Relaxed point defects in MgCu2In2S5 (I-42d)

Each is one defect in a periodic cell, named by the atoms that it adds and removes. Nearby atoms may have rearranged, and its site needn't be the most stable one. Unless it was free, the lattice is the bulk crystal's, which may come from another functional.

One In vacancy (Cu32In31Mg16S80, charge -2, atomic moments summing to 0.9 μB), loosely relaxed in r2SCAN+rVV10:
159
Lattice="11.0659 0 0 5.533 11.0659 0 2.7665 -2.7665 27.7555" pbc="T T T"
Mg 5.539 5.538 0.039
Mg 11.069 5.531 0.039
Mg 5.538 0.003 0.099
Mg 11.071 0.002 0.071
Mg 2.77 2.742 0.064
Mg 8.302 2.759 0.062
Mg 8.306 8.311 0.062
Mg 13.839 8.329 0.063
S 4.223 4.09 1.448
S 12.384 6.981 1.449
S 1.322 1.445 1.469
S 6.901 1.42 1.481
S 9.757 4.093 1.457
S 6.85 6.979 1.458
S 15.284 9.627 1.47
S 9.707 9.651 1.48
Cu 5.552 2.752 2.811
Cu 11.053 8.318 2.812
Cu 10.993 2.704 2.875
In 8.301 5.533 2.87
In 13.836 5.535 2.871
Cu 5.614 8.368 2.875
In 2.614 -0.093 3.001
In 8.456 0.096 3.003
S 4.151 1.527 4.166
S 6.909 3.99 4.212
S 12.448 3.976 4.188
S 9.694 7.079 4.211
S 15.223 7.095 4.187
S 12.454 9.54 4.167
S 9.831 1.475 4.356
S 6.773 9.596 4.357
In 5.535 0 5.544
Cu 8.358 2.716 5.506
Cu 8.243 8.349 5.504
Cu 2.738 2.71 5.598
In 11.062 5.505 5.571
In 5.54 5.563 5.571
Cu 13.867 8.356 5.598
S 12.579 1.264 6.806
S 15.084 9.808 6.805
S 7.076 1.39 6.927
S 9.521 4.144 6.95
S 3.971 4.153 6.916
S 12.628 6.917 6.917
S 9.522 9.679 6.926
S 7.078 6.928 6.952
In 11.135 2.625 8.134
In 5.456 8.443 8.133
Cu 8.324 -0.071 8.245
Cu 2.738 0.072 8.244
In 5.52 2.758 8.261
Cu 8.298 5.533 8.304
Cu 13.832 5.534 8.316
In 11.075 8.308 8.261
S 9.681 1.217 9.644
S 12.403 4.277 9.627
S 15.259 6.791 9.627
S 6.913 9.85 9.645
S 4.156 1.216 9.674
S 6.895 4.303 9.67
S 9.699 6.764 9.67
S 12.436 9.851 9.675
Cu 11.062 0.001 11.019
In 8.323 2.761 10.973
In 13.808 2.774 10.972
Cu 11.073 5.515 11.031
Cu 5.519 5.55 11.031
In 8.271 8.303 10.973
In 13.852 8.293 10.968
Cu 5.528 -0.002 11.061
S 6.861 1.331 12.422
S 12.38 1.323 12.419
S 4.202 4.21 12.407
S 9.743 4.213 12.427
S 6.85 6.852 12.426
S 12.393 6.854 12.405
S 9.732 9.73 12.423
S 15.28 9.742 12.419
Mg 2.764 0.002 13.832
Mg 8.3 -0.002 13.834
Mg 5.527 2.77 13.828
Mg 11.064 2.765 13.839
Mg 8.298 5.533 13.842
Mg 13.831 5.532 13.832
Mg 11.067 8.292 13.829
Mg 16.597 8.3 13.839
S 6.984 -1.457 15.295
S 12.518 -1.453 15.3
S 9.614 1.45 15.302
S 4.082 1.452 15.296
S 6.98 4.077 15.3
S 12.518 4.08 15.3
S 9.617 6.985 15.301
S 15.146 6.982 15.3
In 5.534 -0.002 16.669
In 11.068 -0.001 16.675
Cu 8.3 2.766 16.671
Cu 13.835 2.765 16.671
In 5.534 5.533 16.676
In 11.068 5.534 16.676
Cu 8.302 8.3 16.671
Cu 13.833 8.299 16.671
S 4 -1.382 18.061
S 9.531 -1.385 18.062
S 7.069 1.381 18.06
S 12.603 1.383 18.062
S 9.532 4.149 18.062
S 15.065 4.148 18.064
S 7.07 6.917 18.062
S 12.602 6.917 18.064
Cu 8.302 0.001 19.439
Cu 13.836 0.001 19.439
In 5.536 2.764 19.445
In 11.068 2.765 19.445
Cu 8.301 5.533 19.44
Cu 13.835 5.533 19.441
In 11.066 8.301 19.444
In 16.601 8.299 19.444
S 6.922 -1.228 20.821
S 12.456 -1.229 20.82
S 4.148 1.23 20.823
S 9.681 1.229 20.822
S 6.921 4.303 20.821
S 12.454 4.304 20.821
S 9.681 6.763 20.821
S 15.216 6.762 20.821
Cu 5.537 0.003 22.2
Cu 11.071 0.002 22.198
In 8.3 2.766 22.22
In 13.835 2.769 22.221
Cu 11.068 5.534 22.198
Cu 16.602 5.534 22.2
In 8.302 8.301 22.22
In 13.836 8.301 22.219
S 4.31 -1.379 23.58
S 9.843 -1.379 23.577
S 6.769 1.377 23.584
S 12.303 1.377 23.581
S 9.836 4.156 23.579
S 15.371 4.157 23.583
S 12.298 6.914 23.577
S 17.83 6.915 23.579
In 8.306 -0.005 24.986
In 13.84 -0.001 24.985
Cu 5.539 2.768 24.968
Cu 11.072 2.768 24.962
In 8.301 5.54 24.984
In 13.836 5.543 24.985
Cu 11.075 8.301 24.97
Cu 16.603 8.301 24.971
S 6.863 -1.463 26.346
S 12.388 -1.454 26.339
S 15.3 1.449 26.342
S 9.762 1.455 26.338
S 6.843 4.089 26.342
S 12.38 4.083 26.338
S 9.755 6.992 26.338
S 15.279 7.001 26.345

One interstitial S atom (Cu32In32Mg16S81, charge -2), loosely relaxed in r2SCAN+rVV10:
161
Lattice="11.0659 0 0 5.533 11.0659 0 2.7665 -2.7665 27.7555" pbc="T T T"
Mg 5.537 0.002 0.028
Mg 8.321 2.797 0.013
Mg 8.289 8.274 0.013
Mg 2.838 3.041 0.054
Mg 5.276 5.462 0.062
Mg 11.334 5.61 0.065
Mg 13.772 8.033 0.055
S 13.839 5.538 0.154
S 1.297 1.55 1.369
S 9.805 4.139 1.4
S 6.803 6.932 1.4
S 15.309 9.522 1.372
S 6.977 1.345 1.46
S 9.628 9.726 1.463
S 4.541 3.767 1.789
S 12.067 7.304 1.791
In 13.835 5.534 2.643
In 8.365 -0.141 2.822
In 2.702 0.145 2.825
Cu 11.046 2.79 2.802
In 8.303 5.532 2.777
Cu 5.558 8.276 2.804
Cu 5.819 2.502 3.057
Cu 10.783 8.561 3.059
S 9.703 1.499 4.18
S 12.461 4.015 4.164
S 15.209 7.053 4.164
S 6.903 9.565 4.182
S 4.171 1.5 4.311
S 7.06 3.972 4.294
S 9.544 7.093 4.295
S 12.435 9.566 4.308
In 5.535 5.511 5.482
In 11.066 5.549 5.483
In 11.069 -0.001 5.58
Cu 8.408 2.709 5.636
Cu 2.743 2.802 5.557
Cu 13.856 8.262 5.556
Cu 8.196 8.352 5.638
In 5.535 -0.002 5.667
S 3.996 4.165 6.94
S 12.605 6.897 6.938
S 7.1 1.403 7.012
S 12.62 1.384 6.961
S 9.576 4.168 6.973
S 7.025 6.894 6.973
S 9.502 9.662 7.013
S 15.048 9.681 6.959
Cu 2.756 0.01 8.349
Cu 8.31 -0.013 8.349
In 5.532 2.801 8.31
In 11.091 2.772 8.316
Cu 8.302 5.532 8.306
Cu 13.835 5.533 8.309
In 5.51 8.292 8.316
In 11.072 8.263 8.308
S 4.162 1.241 9.704
S 9.703 1.231 9.71
S 6.919 4.322 9.712
S 12.466 4.31 9.715
S 9.684 6.743 9.711
S 15.202 6.756 9.715
S 6.897 9.833 9.709
S 12.438 9.824 9.705
In 8.302 2.767 11.046
In 8.301 8.301 11.041
Cu 5.533 0.001 11.07
Cu 11.067 -0.001 11.089
In 13.846 2.768 11.064
Cu 5.534 5.544 11.081
Cu 11.071 5.525 11.082
In 13.826 8.3 11.065
S 6.852 1.319 12.445
S 9.749 9.748 12.445
S 12.388 1.319 12.455
S 4.227 4.219 12.46
S 9.753 4.208 12.454
S 6.854 6.861 12.455
S 12.377 6.852 12.462
S 15.281 9.747 12.458
Mg 2.771 -0.001 13.876
Mg 8.3 0.006 13.877
Mg 5.543 2.767 13.877
Mg 11.071 2.766 13.881
Mg 8.307 5.538 13.872
Mg 13.838 5.538 13.88
Mg 11.059 8.304 13.88
Mg 16.608 8.308 13.883
S 6.973 -1.438 15.302
S 12.522 -1.444 15.316
S 9.62 1.45 15.308
S 4.086 1.454 15.301
S 6.994 4.084 15.302
S 12.518 4.089 15.307
S 9.617 6.985 15.313
S 15.165 6.981 15.305
Cu 13.837 8.306 16.643
In 5.529 0.011 16.702
In 11.074 0.011 16.705
Cu 8.303 2.764 16.672
Cu 13.844 2.779 16.667
In 5.549 5.53 16.698
In 11.069 5.534 16.702
Cu 8.306 8.304 16.683
S 9.523 -1.384 18.031
S 7.058 1.403 18.049
S 12.607 1.41 18.042
S 9.538 4.135 18.045
S 15.086 4.141 18.049
S 12.619 6.928 18.029
S 4.004 -1.382 18.056
S 7.073 6.924 18.055
Cu 8.286 -0.001 19.397
Cu 13.85 0.034 19.409
Cu 8.296 5.513 19.411
Cu 13.86 5.549 19.395
In 11.093 8.305 19.433
In 16.585 8.306 19.431
In 5.54 2.773 19.481
In 11.075 2.773 19.464
S 12.435 -1.188 20.746
S 9.71 6.735 20.748
S 6.935 -1.223 20.792
S 4.142 1.233 20.817
S 9.641 1.239 20.765
S 6.938 4.313 20.819
S 12.506 4.31 20.766
S 15.212 6.768 20.791
Cu 10.997 -0.025 22.127
Cu 11.149 5.575 22.13
In 8.304 8.305 22.079
Cu 5.546 0 22.177
In 8.329 2.785 22.248
In 13.815 2.759 22.247
Cu 16.6 5.545 22.177
In 13.841 8.305 22.21
S 4.304 -1.44 23.469
S 6.778 1.374 23.544
S 12.189 1.379 23.493
S 9.958 4.165 23.492
S 15.366 4.172 23.543
S 17.844 6.982 23.471
S 9.836 -1.389 23.57
S 12.313 6.934 23.571
In 13.68 -0.148 24.796
In 8.464 5.689 24.796
Cu 5.539 2.774 24.925
Cu 16.536 8.212 24.942
Cu 11.142 8.396 24.943
In 8.319 0.028 24.975
Cu 11.073 2.771 24.995
In 13.827 5.517 24.977
S 15.097 1.287 26.034
S 7.047 4.257 26.033
S 12.3 -1.52 26.305
S 9.845 7.06 26.306
S 6.86 -1.368 26.372
S 9.712 1.497 26.368
S 12.434 4.045 26.367
S 15.286 6.91 26.373
Mg 2.771 -2.765 27.738

One interstitial S atom (Cu32In32Mg16S81, charge -1, atomic moments summing to 0.8 μB), loosely relaxed in r2SCAN+rVV10:
161
Lattice="11.0659 0 0 5.533 11.0659 0 2.7665 -2.7665 27.7555" pbc="T T T"
Mg 2.826 2.997 0.048
Mg 13.783 8.077 0.048
Mg 5.316 5.477 0.056
Mg 11.29 5.597 0.055
S 13.834 5.541 0.399
S 6.986 1.339 1.429
S 1.288 1.541 1.373
S 9.8 4.123 1.402
S 6.807 6.947 1.402
S 15.319 9.53 1.374
S 9.622 9.732 1.43
S 4.564 3.744 1.743
S 12.04 7.329 1.746
In 8.382 -0.127 2.811
In 2.69 0.129 2.812
Cu 11.039 2.779 2.803
In 8.302 5.536 2.755
In 13.837 5.536 2.805
Cu 5.567 8.289 2.805
Cu 5.834 2.48 3.041
Cu 10.77 8.591 3.046
S 9.699 1.501 4.185
S 12.442 3.992 4.191
S 4.165 7.078 4.193
S 6.907 9.568 4.184
S 4.162 1.504 4.283
S 7.034 3.994 4.268
S 9.573 7.072 4.271
S 12.445 9.564 4.284
In 5.545 5.524 5.529
In 11.06 5.541 5.531
In 11.07 0.001 5.59
Cu 8.373 2.722 5.614
Cu 2.756 2.788 5.574
Cu 8.229 8.344 5.613
Cu 13.849 8.279 5.576
In 5.535 -0.001 5.655
S 4.002 4.162 6.944
S 12.602 6.905 6.943
S 7.092 1.398 6.992
S 12.618 1.385 6.963
S 9.555 4.153 6.966
S 7.051 6.912 6.966
S 9.513 9.667 6.992
S 15.054 9.684 6.961
Cu 2.764 0.006 8.342
Cu 8.309 -0.006 8.344
In 5.534 2.79 8.328
In 11.086 2.77 8.33
Cu 8.304 5.533 8.312
Cu 13.837 5.535 8.313
In 5.52 8.298 8.326
In 11.074 8.278 8.327
S 4.158 1.238 9.7
S 9.696 1.232 9.704
S 6.921 4.32 9.705
S 12.464 4.311 9.705
S 9.685 6.749 9.703
S 15.208 6.76 9.704
S 6.909 9.837 9.702
S 12.447 9.831 9.701
Cu 5.535 0.002 11.068
Cu 11.069 0 11.079
In 8.304 2.769 11.058
In 13.843 2.769 11.069
Cu 5.535 5.543 11.075
Cu 11.072 5.529 11.076
In 8.303 8.301 11.056
In 13.83 8.302 11.068
S 6.852 1.317 12.44
S 12.386 1.317 12.447
S 9.757 4.215 12.448
S 6.852 6.857 12.448
S 9.753 9.751 12.441
S 15.286 9.751 12.45
S 4.227 4.221 12.451
S 12.379 6.851 12.452
Mg 2.771 0 13.879
Mg 8.301 0.005 13.88
Mg 5.542 2.766 13.879
Mg 11.071 2.766 13.884
Mg 8.307 5.538 13.878
Mg 13.838 5.538 13.882
Mg 11.062 8.304 13.882
Mg 16.607 8.307 13.885
S 6.977 -1.44 15.304
S 12.523 -1.445 15.314
S 4.086 1.454 15.304
S 9.621 1.45 15.309
S 6.993 4.083 15.304
S 12.519 4.088 15.307
S 9.619 6.986 15.313
S 15.163 6.982 15.306
Cu 13.836 8.304 16.65
In 5.531 0.008 16.702
In 11.073 0.007 16.706
Cu 8.303 2.764 16.675
Cu 13.842 2.777 16.671
In 5.547 5.53 16.7
In 11.069 5.533 16.705
Cu 8.306 8.303 16.683
S 9.523 -1.385 18.036
S 12.608 1.405 18.046
S 9.535 4.137 18.049
S 12.617 6.928 18.036
S 4.001 -1.383 18.058
S 7.062 1.399 18.051
S 15.08 4.142 18.052
S 7.075 6.924 18.057
Cu 8.289 -0.002 19.401
Cu 13.845 0.026 19.413
Cu 8.298 5.518 19.415
Cu 13.854 5.546 19.4
In 11.087 8.303 19.431
In 16.587 8.305 19.429
In 5.539 2.77 19.469
In 11.073 2.772 19.455
S 6.932 -1.223 20.793
S 12.436 -1.197 20.76
S 4.142 1.229 20.812
S 9.652 1.231 20.771
S 6.933 4.314 20.814
S 12.49 4.314 20.772
S 9.706 6.738 20.762
S 15.211 6.765 20.792
Cu 11.009 -0.024 22.138
Cu 11.133 5.567 22.142
In 8.303 8.304 22.095
Cu 5.543 -0.001 22.173
In 8.323 2.778 22.218
In 13.816 2.763 22.217
Cu 16.599 5.543 22.174
In 13.839 8.304 22.197
S 4.308 -1.431 23.484
S 6.773 1.376 23.536
S 12.212 1.382 23.501
S 9.931 4.157 23.502
S 15.366 4.164 23.534
S 17.834 6.972 23.484
S 9.835 -1.391 23.569
S 12.309 6.934 23.57
In 13.729 -0.103 24.8
In 8.414 5.644 24.798
In 8.312 0.025 24.95
Cu 5.537 2.77 24.919
Cu 16.549 8.23 24.942
Cu 11.125 8.375 24.943
Cu 11.071 2.768 24.978
In 13.832 5.518 24.951
S 15.15 1.332 26.081
S 6.993 4.209 26.079
S 12.331 -1.492 26.29
S 9.813 7.03 26.292
S 6.85 -1.374 26.357
S 9.707 1.498 26.354
S 12.435 4.043 26.352
S 15.292 6.915 26.358
Mg 8.303 -2.764 27.742
Mg 11.091 0.035 27.733
Mg 11.051 5.501 27.735
Mg 8.304 8.301 27.714

One interstitial Cu atom (Cu33In32Mg16S80, charge +1), relaxed in r2SCAN+rVV10:
161
Lattice="11.0659 0 0 5.533 11.0659 0 2.7665 -2.7665 27.7555" pbc="T T T"
Mg 5.525 0.001 0.017
Mg 11.038 0.098 0.01
Mg 2.762 2.756 0.023
Mg 8.293 2.757 -0.002
Mg 5.546 5.414 0.008
Mg 11.06 5.512 0.016
Cu 5.529 8.291 0.036
Mg 8.408 8.26 0.015
Mg 13.711 8.32 0.01
S 6.849 1.447 1.442
S 9.741 4.065 1.444
S 6.896 6.915 1.41
S 15.219 9.664 1.409
S 1.322 1.448 1.465
S 4.202 4.062 1.466
S 12.357 6.961 1.459
S 9.764 9.617 1.463
Cu 5.525 8.289 2.708
Cu 5.525 2.739 2.821
Cu 11.069 2.771 2.82
Cu 11.064 8.287 2.833
In 2.764 -0.014 2.859
In 8.247 0.045 2.92
In 8.339 5.47 2.918
In 13.826 5.527 2.854
S 4.149 1.524 4.208
S 9.706 1.547 4.214
S 6.888 3.967 4.212
S 12.442 3.99 4.207
S 4.169 7.08 4.165
S 9.688 7.069 4.216
S 6.885 9.498 4.164
S 12.433 9.51 4.217
In 5.516 -0.013 5.611
In 11.072 -0.026 5.593
Cu 2.765 2.758 5.577
Cu 8.298 2.759 5.58
In 5.521 5.54 5.589
In 11.075 5.528 5.611
Cu 8.273 8.296 5.561
Cu 13.849 8.288 5.564
S 12.608 1.373 6.944
S 3.984 4.147 6.942
S 7.067 6.914 6.949
S 12.618 6.923 6.949
S 9.504 9.66 6.947
S 15.055 9.669 6.95
S 7.071 1.378 6.951
S 9.521 4.14 6.952
Cu 2.764 -0.009 8.323
Cu 8.297 -0.01 8.32
In 5.529 2.769 8.333
In 11.065 2.753 8.336
Cu 8.296 5.53 8.32
Cu 13.831 5.529 8.322
In 5.53 8.292 8.344
In 11.061 8.292 8.333
S 4.144 1.223 9.689
S 9.676 1.217 9.693
S 6.913 4.308 9.691
S 12.445 4.303 9.69
S 9.678 6.752 9.692
S 15.208 6.753 9.697
S 6.913 9.837 9.697
S 12.442 9.838 9.691
Cu 5.53 0.003 11.068
Cu 11.063 -0.003 11.073
In 8.297 2.766 11.062
In 13.831 2.765 11.063
Cu 5.531 5.533 11.073
Cu 11.064 5.529 11.07
In 8.301 8.298 11.066
In 13.826 8.299 11.067
S 6.844 1.315 12.443
S 12.377 1.314 12.443
S 4.217 4.216 12.445
S 9.75 4.215 12.445
S 6.845 6.849 12.444
S 12.373 6.848 12.445
S 15.281 9.748 12.444
S 9.751 9.752 12.443
Mg 2.764 -0.001 13.882
Mg 8.297 0 13.882
Mg 5.532 2.767 13.883
Mg 11.065 2.766 13.883
Mg 8.298 5.533 13.882
Mg 13.83 5.535 13.88
Mg 11.061 8.3 13.883
Mg 16.596 8.299 13.883
S 6.983 -1.454 15.32
S 12.514 -1.454 15.323
S 4.081 1.452 15.321
S 9.614 1.451 15.323
S 6.984 4.079 15.323
S 12.516 4.082 15.321
S 9.613 6.985 15.323
S 15.148 6.982 15.322
In 5.531 -0.003 16.698
In 11.066 -0.001 16.703
Cu 8.301 2.766 16.69
Cu 13.833 2.767 16.684
In 5.533 5.531 16.702
In 11.064 5.534 16.7
Cu 8.297 8.298 16.688
Cu 13.832 8.297 16.683
S 3.987 -1.382 18.071
S 9.519 -1.387 18.071
S 7.075 1.38 18.072
S 12.609 1.386 18.07
S 9.526 4.147 18.076
S 15.059 4.143 18.073
S 7.071 6.918 18.076
S 12.604 6.919 18.071
Cu 8.287 -0.013 19.441
Cu 13.839 0.009 19.439
In 5.53 2.759 19.435
In 11.071 2.765 19.437
Cu 8.297 5.531 19.438
Cu 13.831 5.53 19.43
In 11.061 8.302 19.428
In 16.588 8.295 19.435
S 6.9 -1.222 20.83
S 12.442 -1.216 20.804
S 4.161 1.212 20.831
S 9.683 1.211 20.807
S 6.914 4.307 20.82
S 12.457 4.309 20.819
S 9.68 6.757 20.815
S 15.203 6.752 20.818
Cu 5.529 -0.009 22.224
Cu 11.063 -0.004 22.181
In 8.29 2.74 22.161
In 13.847 2.768 22.178
Cu 11.059 5.523 22.172
Cu 16.598 5.539 22.172
In 8.299 8.318 22.156
In 13.809 8.285 22.179
S 9.83 -1.396 23.546
S 9.853 4.112 23.547
S 17.805 6.946 23.548
S 4.295 -1.407 23.591
S 6.764 1.393 23.592
S 12.294 1.386 23.55
S 15.393 4.153 23.574
S 12.262 6.902 23.574
In 8.292 5.525 24.794
In 8.283 -0.044 24.917
In 13.836 0.025 24.918
Cu 5.49 2.734 24.932
Cu 11.062 2.741 24.937
In 13.826 5.528 24.908
Cu 11.074 8.294 24.95
Cu 16.585 8.311 24.936
S 6.829 -1.469 26.339
S 12.373 -1.432 26.292
S 9.747 1.412 26.292
S 15.29 1.448 26.343
S 12.403 4.046 26.297
S 15.251 7.004 26.297
S 6.902 4.14 26.396
S 9.69 6.913 26.394

One interstitial Mg atom (Cu32In32Mg17S80, charge +2), relaxed in r2SCAN+rVV10:
161
Lattice="11.0659 0 0 5.533 11.0659 0 2.7665 -2.7665 27.7555" pbc="T T T"
S 1.313 1.462 1.435
S 6.867 1.453 1.436
S 4.293 4.03 1.37
S 9.699 4.176 1.425
S 12.434 6.888 1.426
S 6.772 7.033 1.368
S 9.753 9.6 1.437
S 15.266 9.612 1.436
In 2.767 -0.001 2.813
In 8.3 -0.002 2.819
Cu 5.54 2.73 2.811
Cu 11.059 2.732 2.81
In 7.989 5.547 2.833
Mg 11.066 5.532 2.837
In 14.143 5.515 2.836
Cu 5.528 8.333 2.81
Cu 11.081 8.33 2.807
S 4.139 1.539 4.183
S 9.686 1.537 4.198
S 12.454 4.1 4.199
S 9.677 6.964 4.198
S 6.927 9.527 4.182
S 12.446 9.528 4.2
S 6.848 3.951 4.258
S 4.219 7.112 4.259
In 5.52 0.007 5.591
In 11.08 -0.006 5.589
Cu 2.797 2.745 5.591
Cu 8.29 2.733 5.583
Cu 8.272 8.321 5.588
Cu 13.843 8.333 5.583
In 5.534 5.532 5.699
In 11.065 5.535 5.913
S 12.602 1.401 6.938
S 9.53 9.667 6.937
S 7.061 1.376 6.954
S 3.959 4.144 6.975
S 9.483 4.072 7.015
S 7.108 6.925 6.976
S 12.647 6.995 7.014
S 15.072 9.693 6.953
Cu 2.767 0.001 8.303
Cu 8.3 0.001 8.328
In 5.521 2.749 8.368
In 11.079 2.712 8.42
Cu 8.298 5.519 8.365
Cu 13.834 5.549 8.364
In 5.543 8.32 8.369
In 11.053 8.357 8.421
S 4.132 1.214 9.699
S 9.661 1.202 9.729
S 6.904 4.296 9.706
S 12.451 4.307 9.707
S 9.679 6.765 9.708
S 15.227 6.771 9.707
S 6.933 9.855 9.699
S 12.469 9.869 9.73
Cu 5.524 0.015 11.097
Cu 11.072 -0.011 11.096
In 8.29 2.767 11.112
In 13.839 2.766 11.108
Cu 5.532 5.534 11.088
Cu 11.064 5.535 11.085
In 8.29 8.304 11.109
In 13.841 8.302 11.11
S 9.755 4.224 12.448
S 12.375 6.846 12.446
S 6.835 1.318 12.464
S 12.374 1.315 12.451
S 4.224 4.225 12.452
S 6.839 6.844 12.451
S 9.756 9.753 12.451
S 15.295 9.751 12.462
Mg 2.765 0.001 13.898
Mg 8.298 0.001 13.902
Mg 5.527 2.772 13.909
Mg 11.063 2.769 13.9
Mg 8.299 5.534 13.899
Mg 13.829 5.534 13.9
Mg 11.066 8.299 13.899
Mg 16.601 8.295 13.909
S 6.982 -1.452 15.319
S 12.519 -1.451 15.32
S 4.079 1.45 15.322
S 9.617 1.452 15.319
S 6.983 4.085 15.32
S 12.516 4.081 15.319
S 9.618 6.983 15.319
S 15.148 6.981 15.321
In 5.532 -0.001 16.706
In 11.068 0.001 16.706
Cu 8.3 2.767 16.678
Cu 13.831 2.766 16.683
In 5.532 5.531 16.711
In 11.067 5.532 16.708
Cu 8.302 8.298 16.681
Cu 13.832 8.299 16.681
S 3.988 -1.388 18.062
S 9.524 -1.387 18.059
S 7.075 1.39 18.057
S 12.609 1.387 18.063
S 9.523 4.143 18.06
S 15.053 4.145 18.065
S 7.075 6.922 18.06
S 12.609 6.921 18.062
Cu 8.303 0.005 19.415
Cu 13.832 -0.002 19.424
In 5.534 2.765 19.426
In 11.065 2.764 19.426
Cu 8.295 5.528 19.417
Cu 13.832 5.534 19.425
In 11.066 8.3 19.425
In 16.599 8.301 19.424
S 6.915 -1.209 20.793
S 12.445 -1.217 20.803
S 4.153 1.214 20.801
S 9.683 1.215 20.801
S 6.913 4.317 20.804
S 12.444 4.318 20.803
S 9.682 6.743 20.794
S 15.218 6.752 20.802
In 8.299 2.765 22.147
In 13.831 2.765 22.14
In 8.294 8.287 22.139
In 13.834 8.311 22.138
Cu 5.533 -0.002 22.17
Cu 11.061 -0.004 22.172
Cu 11.064 5.537 22.17
Cu 16.602 5.541 22.171
S 4.319 -1.413 23.532
S 6.763 1.384 23.543
S 12.293 1.388 23.54
S 9.836 4.148 23.543
S 15.371 4.144 23.537
S 12.279 6.945 23.533
S 9.849 -1.401 23.551
S 17.816 6.931 23.553
In 13.826 -0.034 24.839
In 13.838 5.568 24.838
In 8.299 -0.012 24.873
Cu 5.53 2.764 24.894
Cu 11.066 2.766 24.896
In 8.3 5.546 24.875
Cu 11.064 8.298 24.937
Cu 16.597 8.296 24.942
S 6.867 -1.463 26.307
S 12.402 -1.452 26.307
S 9.769 1.442 26.282
S 15.305 1.401 26.254
S 6.83 4.087 26.279
S 12.362 4.13 26.253
S 9.732 6.993 26.309
S 15.263 6.981 26.311
Mg 13.834 2.766 27.504
Mg 8.298 2.764 27.637
Mg 5.529 -0.03 27.701
Mg 11.04 -0.041 27.68
Mg 11.071 5.561 27.702
Mg 16.627 5.57 27.681
Mg 8.294 8.296 27.738
Mg 13.836 8.299 27.74
